Relaxed structures: amorphous Hf0.8Ho0.2O1.9 on GaN

The learned potential PET-MAD made the insulator by melting and quenching. DFT then relaxed each cell, the stacks only partly.

A periodic stack with two interfaces, and hydrogen caps where the channel is cut (Ga120H18Hf32Ho8N120O85), relaxed in r2SCAN:
383
Lattice="9.5674 5.5237 0 -9.5674 5.5237 0 0 0 46.7542" pbc="T T T"
Ga -6.364 5.561 0.002
Ga 0.007 5.575 0.041
Ga -4.715 8.285 0.039
Ga 1.632 2.789 0.125
Ga -3.17 5.523 0.056
Ga 3.226 5.565 0.121
N -3.152 1.876 0.543
N -7.967 4.608 0.568
N -1.564 4.603 0.647
N 8.009 4.658 0.613
N -3.109 7.381 0.613
N 0.037 7.419 0.625
N 3.232 7.41 0.64
N 0.038 1.852 0.655
N -4.773 4.621 0.659
N 4.835 4.623 0.654
N 1.601 4.653 0.666
N -6.33 7.388 0.685
Ga -3.186 1.846 2.538
Ga -0.003 1.837 2.597
Ga -4.786 4.601 2.592
Ga -1.59 4.597 2.592
Ga 1.591 4.613 2.616
Ga 4.799 4.606 2.595
Ga 7.977 4.614 2.563
Ga -6.368 7.363 2.614
Ga -3.173 7.369 2.585
Ga 0.006 7.379 2.575
Ga 3.193 7.383 2.588
Ga 1.589 10.124 2.551
N 0 0 3.237
N -4.784 2.762 3.237
N -1.595 2.762 3.237
N 1.595 2.762 3.237
N 4.784 2.762 3.237
N -6.378 5.524 3.237
N -3.189 5.524 3.237
N 0 5.524 3.237
N 3.189 5.524 3.237
N 6.378 5.524 3.237
N -1.595 8.286 3.237
N 1.595 8.286 3.237
Ga 0 0 5.194
Ga -4.784 2.762 5.194
Ga -1.595 2.762 5.194
Ga 1.595 2.762 5.194
Ga 4.784 2.762 5.194
Ga -6.378 5.524 5.194
Ga -3.189 5.524 5.194
Ga 0 5.524 5.194
Ga 3.189 5.524 5.194
Ga 6.378 5.524 5.194
Ga -1.595 8.286 5.194
Ga 1.595 8.286 5.194
N -3.189 1.841 5.835
N 0 1.841 5.835
N 3.189 1.841 5.835
N -7.973 4.603 5.835
N -4.784 4.603 5.835
N -1.595 4.603 5.835
N 1.595 4.603 5.835
N 4.784 4.603 5.835
N 7.973 4.603 5.835
N -3.189 7.365 5.835
N 0 7.365 5.835
N 3.189 7.365 5.835
Ga -3.189 1.841 7.791
Ga 0 1.841 7.791
Ga 3.189 1.841 7.791
Ga -7.973 4.603 7.791
Ga -4.784 4.603 7.791
Ga -1.595 4.603 7.791
Ga 1.595 4.603 7.791
Ga 4.784 4.603 7.791
Ga 7.973 4.603 7.791
Ga -3.189 7.365 7.791
Ga 0 7.365 7.791
Ga 3.189 7.365 7.791
N 0 0 8.432
N -4.784 2.762 8.432
N -1.595 2.762 8.432
N 1.595 2.762 8.432
N 4.784 2.762 8.432
N -6.378 5.524 8.432
N -3.189 5.524 8.432
N 0 5.524 8.432
N 3.189 5.524 8.432
N 6.378 5.524 8.432
N -1.595 8.286 8.432
N 1.595 8.286 8.432
Ga 0 0 10.389
Ga -4.784 2.762 10.389
Ga -1.595 2.762 10.389
Ga 1.595 2.762 10.389
Ga 4.784 2.762 10.389
Ga -6.378 5.524 10.389
Ga -3.189 5.524 10.389
Ga 0 5.524 10.389
Ga 3.189 5.524 10.389
Ga 6.378 5.524 10.389
Ga -1.595 8.286 10.389
Ga 1.595 8.286 10.389
N -3.189 1.841 11.029
N 0 1.841 11.029
N 3.189 1.841 11.029
N -7.973 4.603 11.029
N -4.784 4.603 11.029
N -1.595 4.603 11.029
N 1.595 4.603 11.029
N 4.784 4.603 11.029
N 7.973 4.603 11.029
N -3.189 7.365 11.029
N 0 7.365 11.029
N 3.189 7.365 11.029
H -3.189 1.841 12.049
H 0 1.841 12.049
H 3.189 1.841 12.049
H -7.973 4.603 12.049
H -1.595 4.603 12.049
H 4.784 4.603 12.049
H -3.189 7.365 12.049
H 0 7.365 12.049
H 3.189 7.365 12.049
H -3.189 1.841 16.009
H 0 1.841 16.009
H 3.189 1.841 16.009
H -7.973 4.603 16.009
H -1.595 4.603 16.009
H 4.784 4.603 16.009
H -3.189 7.365 16.009
H 0 7.365 16.009
H 3.189 7.365 16.009
N -3.189 1.841 17.029
N 0 1.841 17.029
N 3.189 1.841 17.029
N -7.973 4.603 17.029
N -4.784 4.603 17.029
N -1.595 4.603 17.029
N 1.595 4.603 17.029
N 4.784 4.603 17.029
N 7.973 4.603 17.029
N -3.189 7.365 17.029
N 0 7.365 17.029
N 3.189 7.365 17.029
Ga 0 0 17.669
Ga -4.784 2.762 17.669
Ga -1.595 2.762 17.669
Ga 1.595 2.762 17.669
Ga 4.784 2.762 17.669
Ga -6.378 5.524 17.669
Ga -3.189 5.524 17.669
Ga 0 5.524 17.669
Ga 3.189 5.524 17.669
Ga 6.378 5.524 17.669
Ga -1.595 8.286 17.669
Ga 1.595 8.286 17.669
N 0 0 19.626
N -4.784 2.762 19.626
N -1.595 2.762 19.626
N 1.595 2.762 19.626
N 4.784 2.762 19.626
N -6.378 5.524 19.626
N -3.189 5.524 19.626
N 0 5.524 19.626
N 3.189 5.524 19.626
N 6.378 5.524 19.626
N -1.595 8.286 19.626
N 1.595 8.286 19.626
Ga -3.189 1.841 20.266
Ga 0 1.841 20.266
Ga 3.189 1.841 20.266
Ga -7.973 4.603 20.266
Ga -4.784 4.603 20.266
Ga -1.595 4.603 20.266
Ga 1.595 4.603 20.266
Ga 4.784 4.603 20.266
Ga 7.973 4.603 20.266
Ga -3.189 7.365 20.266
Ga 0 7.365 20.266
Ga 3.189 7.365 20.266
N -3.189 1.841 22.223
N 0 1.841 22.223
N 3.189 1.841 22.223
N -7.973 4.603 22.223
N -4.784 4.603 22.223
N -1.595 4.603 22.223
N 1.595 4.603 22.223
N 4.784 4.603 22.223
N 7.973 4.603 22.223
N -3.189 7.365 22.223
N 0 7.365 22.223
N 3.189 7.365 22.223
Ga 0 0 22.863
Ga -4.784 2.762 22.863
Ga -1.595 2.762 22.863
Ga 1.595 2.762 22.863
Ga 4.784 2.762 22.863
Ga -6.378 5.524 22.863
Ga -3.189 5.524 22.863
Ga 0 5.524 22.863
Ga 3.189 5.524 22.863
Ga 6.378 5.524 22.863
Ga -1.595 8.286 22.863
Ga 1.595 8.286 22.863
N 0 0 24.82
N -4.784 2.762 24.82
N -1.595 2.762 24.82
N 1.595 2.762 24.82
N 4.784 2.762 24.82
N -6.378 5.524 24.82
N -3.189 5.524 24.82
N 0 5.524 24.82
N 3.189 5.524 24.82
N 6.378 5.524 24.82
N -1.595 8.286 24.82
N 1.595 8.286 24.82
Ga -1.594 4.599 25.443
Ga -0.005 1.837 25.476
Ga -7.971 4.602 25.493
Ga -4.8 4.596 25.465
Ga 1.586 4.602 25.454
Ga 4.784 4.604 25.523
Ga 7.966 4.602 25.474
Ga -6.369 7.36 25.468
Ga -3.199 7.364 25.456
Ga 0.001 7.365 25.475
Ga 3.18 7.363 25.471
Ga 6.37 7.358 25.466
N -4.848 4.551 27.414
N -1.633 4.576 27.376
N 1.531 4.571 27.384
N -6.363 7.343 27.407
N -3.24 7.325 27.407
N 3.137 7.332 27.427
N 6.333 7.335 27.406
N -0.026 7.354 27.429
N -1.629 10.091 27.42
N -0.033 1.816 27.453
N 1.58 10.109 27.455
N 4.762 4.601 27.553
Ga 1.6 2.721 27.99
Ga -1.647 2.753 28.027
Ga -3.24 5.462 27.951
Ga -1.647 8.242 28.027
Ga 4.73 8.232 28.044
Ga -6.401 5.511 28.139
Ga -0.067 5.508 28.055
Ga 3.077 5.503 28.072
Ga -4.796 8.247 28.124
Ga 1.565 8.262 28.103
Ga -0.027 11.004 28.075
Ga 6.416 5.534 28.16
O -1.973 2.675 29.85
O 1.876 2.769 29.821
O -3.297 5.312 29.806
O -0.129 5.359 29.869
O 2.803 5.46 29.921
O -6.368 5.743 29.947
O -1.792 8.038 29.862
O 4.619 8.2 29.931
O -0.225 10.895 29.901
O 6.547 5.622 30.027
O 1.566 8.26 29.964
O -4.652 8.198 30.065
Hf 1.228 4.404 30.892
Ho 4.706 4.912 30.948
Hf -3.384 3.56 31.017
Hf -3.049 6.915 31.024
Hf -1.307 1.049 31.166
Hf -6.417 7.28 31.172
Ho -0.237 8.981 31.165
Hf 3.051 8.144 31.384
O -0.058 2.583 31.658
O 2.816 3.648 32.14
O -5.2 3.964 32.138
O -2.807 5.081 32.269
O 3.639 6.497 32.346
O -2.806 2.036 32.358
O -4.649 6.985 32.392
O -1.781 7.601 32.498
O 1.588 9 32.511
O -0.641 10.665 32.491
O 1.926 1.145 32.635
O 5.501 4.579 32.834
O 0.636 4.846 32.81
Hf 0.82 2.821 33.486
Hf -4.729 5.204 33.7
Ho -1.195 5.534 33.677
Hf -8.335 5.067 33.797
Ho -3.37 8.491 33.979
Hf 3.887 5.32 34.077
O -1.09 3.366 34.373
O 0.08 1.057 34.534
Hf -2.865 2.189 34.47
O 4.147 3.337 34.749
O -4.1 3.6 34.682
O -6.388 5.689 34.653
O -3.26 6.28 34.73
O 2.402 6.361 35
O 5.489 6.023 35.097
O 1.058 9.324 35.354
O 1.501 3.014 35.456
O -0.725 6.651 35.505
Hf 1.028 7.445 35.979
Hf 3.271 2.125 36.145
O -2.808 8.645 36.223
O -2.18 1.774 36.326
Hf -0.123 1.89 36.386
Hf -2.694 6.686 36.622
Ho 6.728 5.276 37.03
O 1.681 1.046 37.181
O 8.866 5.562 37.229
O -4.732 6.528 37.17
O 3.536 3.479 37.461
O -3.155 4.493 37.556
O 1.776 6.498 37.705
O -0.179 3.403 37.818
O -6.67 3.857 37.778
O 0.149 8.493 37.765
Hf 0.965 10.348 38.007
O -1.336 6.168 38.077
Ho 1.867 4.325 38.325
Hf -5.038 4.931 38.436
Hf -1.675 4.259 38.834
Hf 3.047 7.501 38.914
O 6.469 5.453 39.274
Hf -0.188 7.241 39.338
O -4.854 3.043 39.366
O 3.497 5.702 39.685
O -6.313 5.716 39.854
O 0.179 10.753 39.872
O 0.243 5.274 39.99
O -2.071 2.589 40.13
O -3.339 5.202 40.097
O 1.615 8.098 40.07
O 2.179 3.269 40.194
O -1.769 7.778 40.268
Hf 8.012 6.073 40.571
Hf 5.099 4.904 40.847
O -4.535 8.348 40.872
Hf -3.882 3.121 41.146
Hf -6.379 7.27 41.171
Hf -3.1 6.779 41.391
Ho 1.704 9.81 41.522
Hf 1.496 4.67 41.606
O 5.333 6.838 41.709
O 6.985 4.758 41.796
O -5.8 3.574 42.273
O -7.828 6.253 42.256
O -0.946 1.069 42.434
O 3.699 4.945 42.412
O -4.886 6.358 42.399
O 1.47 6.509 42.501
O -0.043 3.847 42.609
O -3.124 4.177 42.634
O -0.002 9.201 42.639
O 2.283 2.986 42.661
O -1.618 6.491 42.733
Hf 0.571 1.968 43.549
Ho 3.512 7.065 43.465
Hf 8.046 4.906 43.675
Hf 0.056 7.492 43.727
Hf -1.556 4.627 43.847
Hf -4.915 4.788 43.848
Hf 3.442 3.734 44.154
O -0.014 0.336 44.796
O -4.937 2.917 44.822
O 6.581 5.468 44.825
O 1.7 7.966 44.81
O -1.112 2.938 44.863
O -6.284 5.559 44.942
O -1.272 8.653 44.862
O 1.792 2.859 45.04
O -3.216 5.243 44.971
O 3.287 5.494 45.023
O -0.286 5.799 44.959
O -4.688 8.311 44.956
Ga 0.034 0.046 46.676
Ga -4.76 2.806 46.676
Ga -1.518 2.771 46.692
Ga 6.406 5.542 46.653
Ga 1.651 8.286 46.654
Ga -1.541 8.356 46.704

A periodic stack with two interfaces, and hydrogen caps where the channel is cut (Ga120H18Hf32Ho8N120O85), relaxed in r2SCAN:
383
Lattice="9.5674 5.5237 0 -9.5674 5.5237 0 0 0 46.6844" pbc="T T T"
Ga -6.455 5.489 0.01
Ga 6.369 5.464 0.032
Ga 9.523 5.517 0.004
Ga 1.557 8.232 0.012
Ga 4.73 2.753 0.084
Ga 4.763 8.277 0.322
N -0.02 1.824 0.645
N -4.814 4.604 0.625
N -1.631 4.584 0.591
N 1.59 4.583 0.608
N -0.041 7.336 0.645
N 3.169 7.331 0.634
N 6.361 7.335 0.634
N -3.222 7.386 0.645
N 1.532 10.073 0.645
N 3.13 1.818 0.655
N 4.753 4.611 0.66
N -1.615 10.091 0.656
Ga 0.006 1.84 2.581
Ga 3.174 1.844 2.588
Ga -4.783 4.63 2.607
Ga -1.598 4.605 2.551
Ga 1.593 4.596 2.559
Ga 4.777 4.606 2.594
Ga 3.167 7.348 2.617
Ga -3.185 7.373 2.576
Ga -0.015 7.36 2.578
Ga 6.397 7.353 2.621
Ga -1.592 10.113 2.584
Ga 1.581 10.121 2.585
N 0 0 3.237
N -4.784 2.762 3.237
N -1.595 2.762 3.237
N 1.595 2.762 3.237
N 4.784 2.762 3.237
N -6.378 5.524 3.237
N -3.189 5.524 3.237
N 0 5.524 3.237
N 3.189 5.524 3.237
N 6.378 5.524 3.237
N -1.595 8.286 3.237
N 1.595 8.286 3.237
Ga 0 0 5.194
Ga -4.784 2.762 5.194
Ga -1.595 2.762 5.194
Ga 1.595 2.762 5.194
Ga 4.784 2.762 5.194
Ga -6.378 5.524 5.194
Ga -3.189 5.524 5.194
Ga 0 5.524 5.194
Ga 3.189 5.524 5.194
Ga 6.378 5.524 5.194
Ga -1.595 8.286 5.194
Ga 1.595 8.286 5.194
N -3.189 1.841 5.834
N 0 1.841 5.834
N 3.189 1.841 5.834
N -7.973 4.603 5.834
N -4.784 4.603 5.834
N -1.595 4.603 5.834
N 1.595 4.603 5.834
N 4.784 4.603 5.834
N 7.973 4.603 5.834
N -3.189 7.365 5.834
N 0 7.365 5.834
N 3.189 7.365 5.834
Ga -3.189 1.841 7.791
Ga 0 1.841 7.791
Ga 3.189 1.841 7.791
Ga -7.973 4.603 7.791
Ga -4.784 4.603 7.791
Ga -1.595 4.603 7.791
Ga 1.595 4.603 7.791
Ga 4.784 4.603 7.791
Ga 7.973 4.603 7.791
Ga -3.189 7.365 7.791
Ga 0 7.365 7.791
Ga 3.189 7.365 7.791
N 0 0 8.432
N -4.784 2.762 8.432
N -1.595 2.762 8.432
N 1.595 2.762 8.432
N 4.784 2.762 8.432
N -6.378 5.524 8.432
N -3.189 5.524 8.432
N 0 5.524 8.432
N 3.189 5.524 8.432
N 6.378 5.524 8.432
N -1.595 8.286 8.432
N 1.595 8.286 8.432
Ga 0 0 10.389
Ga -4.784 2.762 10.389
Ga -1.595 2.762 10.389
Ga 1.595 2.762 10.389
Ga 4.784 2.762 10.389
Ga -6.378 5.524 10.389
Ga -3.189 5.524 10.389
Ga 0 5.524 10.389
Ga 3.189 5.524 10.389
Ga 6.378 5.524 10.389
Ga -1.595 8.286 10.389
Ga 1.595 8.286 10.389
N -3.189 1.841 11.029
N 0 1.841 11.029
N 3.189 1.841 11.029
N -7.973 4.603 11.029
N -4.784 4.603 11.029
N -1.595 4.603 11.029
N 1.595 4.603 11.029
N 4.784 4.603 11.029
N 7.973 4.603 11.029
N -3.189 7.365 11.029
N 0 7.365 11.029
N 3.189 7.365 11.029
H -3.189 1.841 12.049
H 0 1.841 12.049
H 3.189 1.841 12.049
H -7.973 4.603 12.049
H -1.595 4.603 12.049
H 4.784 4.603 12.049
H -3.189 7.365 12.049
H 0 7.365 12.049
H 3.189 7.365 12.049
H -3.189 1.841 16.009
H 0 1.841 16.009
H 3.189 1.841 16.009
H -7.973 4.603 16.009
H -1.595 4.603 16.009
H 4.784 4.603 16.009
H -3.189 7.365 16.009
H 0 7.365 16.009
H 3.189 7.365 16.009
N -3.189 1.841 17.029
N 0 1.841 17.029
N 3.189 1.841 17.029
N -7.973 4.603 17.029
N -4.784 4.603 17.029
N -1.595 4.603 17.029
N 1.595 4.603 17.029
N 4.784 4.603 17.029
N 7.973 4.603 17.029
N -3.189 7.365 17.029
N 0 7.365 17.029
N 3.189 7.365 17.029
Ga 0 0 17.669
Ga -4.784 2.762 17.669
Ga -1.595 2.762 17.669
Ga 1.595 2.762 17.669
Ga 4.784 2.762 17.669
Ga -6.378 5.524 17.669
Ga -3.189 5.524 17.669
Ga 0 5.524 17.669
Ga 3.189 5.524 17.669
Ga 6.378 5.524 17.669
Ga -1.595 8.286 17.669
Ga 1.595 8.286 17.669
N 0 0 19.626
N -4.784 2.762 19.626
N -1.595 2.762 19.626
N 1.595 2.762 19.626
N 4.784 2.762 19.626
N -6.378 5.524 19.626
N -3.189 5.524 19.626
N 0 5.524 19.626
N 3.189 5.524 19.626
N 6.378 5.524 19.626
N -1.595 8.286 19.626
N 1.595 8.286 19.626
Ga -3.189 1.841 20.266
Ga 0 1.841 20.266
Ga 3.189 1.841 20.266
Ga -7.973 4.603 20.266
Ga -4.784 4.603 20.266
Ga -1.595 4.603 20.266
Ga 1.595 4.603 20.266
Ga 4.784 4.603 20.266
Ga 7.973 4.603 20.266
Ga -3.189 7.365 20.266
Ga 0 7.365 20.266
Ga 3.189 7.365 20.266
N -3.189 1.841 22.223
N 0 1.841 22.223
N 3.189 1.841 22.223
N -7.973 4.603 22.223
N -4.784 4.603 22.223
N -1.595 4.603 22.223
N 1.595 4.603 22.223
N 4.784 4.603 22.223
N 7.973 4.603 22.223
N -3.189 7.365 22.223
N 0 7.365 22.223
N 3.189 7.365 22.223
Ga 0 0 22.863
Ga -4.784 2.762 22.863
Ga -1.595 2.762 22.863
Ga 1.595 2.762 22.863
Ga 4.784 2.762 22.863
Ga -6.378 5.524 22.863
Ga -3.189 5.524 22.863
Ga 0 5.524 22.863
Ga 3.189 5.524 22.863
Ga 6.378 5.524 22.863
Ga -1.595 8.286 22.863
Ga 1.595 8.286 22.863
N 0 0 24.82
N -4.784 2.762 24.82
N -1.595 2.762 24.82
N 1.595 2.762 24.82
N 4.784 2.762 24.82
N -6.378 5.524 24.82
N -3.189 5.524 24.82
N 0 5.524 24.82
N 3.189 5.524 24.82
N 6.378 5.524 24.82
N -1.595 8.286 24.82
N 1.595 8.286 24.82
Ga 7.975 4.605 25.437
Ga -3.189 1.848 25.455
Ga 0.006 1.847 25.48
Ga -7.965 4.604 25.46
Ga -4.779 4.608 25.495
Ga -1.589 4.612 25.455
Ga 1.598 4.61 25.472
Ga 4.781 4.606 25.485
Ga -6.377 7.364 25.454
Ga -3.185 7.364 25.455
Ga 0.009 7.365 25.495
Ga 3.192 7.368 25.464
N -3.168 1.872 27.392
N -7.936 4.625 27.395
N -1.554 4.64 27.385
N 1.629 4.634 27.413
N 7.997 4.627 27.359
N -6.355 7.375 27.385
N -3.151 7.378 27.386
N 3.22 7.392 27.401
N 0.035 1.871 27.47
N -4.749 4.631 27.488
N 4.799 4.621 27.477
N 0.046 7.384 27.491
Ga -1.578 2.812 28.012
Ga -9.545 5.524 28.006
Ga 6.422 5.549 28.011
Ga -4.756 8.273 28.02
Ga -1.572 8.325 28.017
Ga -4.762 2.772 28.068
Ga 1.656 2.798 28.053
Ga 0.032 5.521 28.098
Ga -6.361 5.556 28.078
Ga -3.126 5.551 28.074
Ga 3.202 5.573 28.087
Ga 1.656 8.326 28.076
O -1.796 3.036 29.837
O 6.69 5.725 29.829
O -4.71 7.917 29.832
O -1.763 8.503 29.841
O 0.028 10.749 29.824
O 2.023 2.988 29.865
O 0.087 5.229 29.935
O -6.562 5.704 29.923
O -2.796 5.698 29.902
O 3.002 5.817 29.927
O 4.815 8.072 29.916
O 1.984 8.536 29.907
Hf -3.053 1.901 30.978
Hf -3.061 7.444 31.008
Hf 3.292 1.9 31.138
Hf 1.733 4.626 31.123
Hf -8.006 4.707 31.076
Hf 8.018 4.699 31.124
Hf -1.507 4.617 31.211
Hf 3.244 7.485 31.201
O -1.484 0.99 32.031
O 1.636 1.021 32.027
O 6.47 3.749 32.021
O 3.324 3.73 32.093
O -0.03 9.348 32.128
O -2.872 3.507 32.229
O 0.157 3.793 32.191
O -1.681 6.438 32.218
O 1.772 6.406 32.154
O -4.615 6.791 32.206
O 4.931 6.762 32.232
O 2.674 9.134 32.446
Ho 0.145 7.309 33.21
Hf 4.999 4.769 33.361
Hf 0.251 1.942 33.457
Ho -3.574 2.476 34.16
O -6.289 6.194 34.236
Hf -4.346 6.64 34.242
O 6.417 5.812 34.301
O 3.59 5.504 34.429
O -1.327 2.529 34.479
Hf -7.194 4.299 34.504
O -4.119 8.642 34.55
O -9.001 5.792 34.624
O 1.504 2.875 34.766
O -5.461 3.455 34.815
O -3.296 5.092 34.936
O 0.951 8.453 34.909
O 0.033 5.951 34.969
Ho 2.022 4.888 35.606
Ho 8.102 5.415 35.593
Ho -1.363 4.343 35.864
Hf 2.636 1.671 36.054
O -4.852 6.81 36.237
O -1.655 8.836 36.203
O -3.207 2.936 36.397
Hf -4.657 4.475 36.634
O -6.729 5.044 36.561
Hf -0.046 7.657 36.602
Hf 5.455 3.414 36.742
O 3.391 3.467 36.653
O 5.807 5.358 37.07
O -1.452 1.128 37.3
O -1.202 6.053 37.313
O 1.536 6.237 37.315
O 0.006 3.663 37.432
O 1.55 1.352 37.713
O 4.182 8.325 37.673
O 1.245 8.798 37.694
Hf 6.07 7.128 37.958
O -3.694 5.153 38.156
O -3.495 8.139 38.363
Hf -7.53 5.04 38.603
Hf 2.646 7.383 38.639
Hf -0.206 1.87 38.68
Hf 0.202 5.202 38.825
Hf -2.501 6.556 38.998
O -0.519 7.32 39.323
O 4.538 6.636 39.432
O -2.185 2.133 39.51
O -9.269 5.478 39.488
O -1.511 4.843 39.822
O 1.91 5.802 39.848
O 0.632 3.361 39.906
O 3.807 3.331 39.951
O -6.178 5.766 39.965
O 2.237 8.856 39.973
Ho 0.044 9.031 40.774
Hf 2.274 4.012 40.939
O -3.196 6.724 40.875
Hf -5.127 7.312 40.992
Hf -2.195 3.514 41.145
O -4.152 3.201 41.39
Hf 4.599 6.831 41.409
Ho -6.199 4.292 41.754
O 2.606 2.376 42.116
O 3.589 5.179 42.18
O -1.06 2.226 42.301
O 3.099 7.66 42.438
O 1.36 9.923 42.376
O 1.078 4.722 42.528
O 6.017 6.081 42.539
O -1.218 10.078 42.483
O -5.278 6.032 42.644
O 0.112 7.513 42.568
O -4.175 8.496 42.604
O -1.737 4.735 42.693
Ho -2.507 6.801 43.221
Hf 1.771 6.421 43.428
Hf 7.832 6.206 43.518
Hf -0.251 3.743 43.708
Hf 4.892 4.561 43.652
Hf 0.16 9.197 43.82
Hf -6.399 7.188 43.923
O 1.422 2.686 44.726
O 3.263 5.595 44.75
O -1.537 2.492 44.836
O 0.146 5.399 44.827
O -3.362 5.834 44.841
O -1.496 8.223 44.761
O 6.365 5.384 44.875
O 9.268 5.416 44.851
O -6.774 5.56 44.922
O 1.523 8.014 44.858
O 4.341 2.972 44.962
Ga 1.547 2.742 46.601
Ga 3.174 5.486 46.603
Ga -3.216 5.559 46.579
Ga -1.633 8.257 46.592
Ga -1.611 2.73 46.66
Ga -0.018 5.517 46.658
